Relaxed point defects in Ni7PdSi8 (P-1)

Each is one defect in a periodic cell, named by the atoms that it adds and removes. Nearby atoms may have rearranged, and its site needn't be the most stable one. Unless it was free, the lattice is the bulk crystal's, which may come from another functional.

One interstitial B atom (BNi28Pd4Si32), relaxed in r2SCAN with the lattice free:
65
Lattice="-4.1478 3.8621 6.823 8.3244 -7.7185 -0.0099 2.8132 11.4299 6.8254" pbc="T T T"
Si 4.314 -2.873 0.828
Ni 1.312 -1.172 0.843
Si 0.245 0.915 0.886
Ni 0.84 2.617 2.369
Si 2.854 -0.45 2.474
Si 7.013 -4.341 2.588
Ni 5.052 -1.261 2.609
Ni 5.482 -5.043 4.239
Si 4.431 -2.943 4.205
Ni 6.727 -2.726 4.219
Ni 8.959 -1.291 4.207
Si 4.645 0.396 4.214
B 2.539 0.501 4.241
Si 3.791 4.68 4.201
Si 7.938 0.934 4.259
Si 0.476 1.111 4.251
Ni 2.357 2.587 4.255
Ni 4.865 2.648 4.268
Si 0.563 4.13 4.254
Pd 5.109 -1.285 5.92
Si 7.457 -1.084 5.918
Ni 6.324 1.119 5.913
Ni 8.551 2.533 5.946
Ni 2.156 4.893 5.92
Pd 4.437 6.343 5.95
Si 2.099 7.175 5.872
Si 2.777 -0.496 5.984
Si -1.335 3.439 5.957
Si 6.336 3.393 5.975
Ni 0.824 2.656 6.117
Si 3.289 2.88 6.186
Ni -1.609 5.004 7.63
Ni 0.674 6.426 7.622
Pd 1.868 8.807 7.648
Si 4.868 0.395 7.656
Pd 2.515 1.187 7.715
Si 8.292 4.072 7.684
Si 0.614 4.189 7.735
Ni 6.078 4.93 7.705
Ni 8.271 6.341 7.709
Si 4.229 7.985 7.713
Si -0.501 8.695 7.657
Ni 4.852 2.639 7.784
Si 3.756 4.762 7.752
Si -0.968 6.664 9.088
Si 6.38 3.378 9.409
Ni 2.135 4.938 9.416
Ni 4.424 6.365 9.379
Si 6.688 6.535 9.372
Si 2.214 7.181 9.411
Ni 5.667 8.706 9.391
Ni -1.991 8.794 9.427
Ni 0.243 10.234 9.41
Si 2.53 10.448 9.419
Ni 1.529 12.551 9.441
Si 3.174 2.849 9.46
Si -0.061 11.858 11.039
Ni 6.052 4.962 11.078
Si 4.13 7.94 11.068
Ni 1.934 8.801 11.052
Ni 4.101 10.228 11.051
Si 6.715 6.596 12.734
Ni 1.556 12.577 12.686
Ni 5.652 8.667 12.79
Si 2.645 10.382 12.792
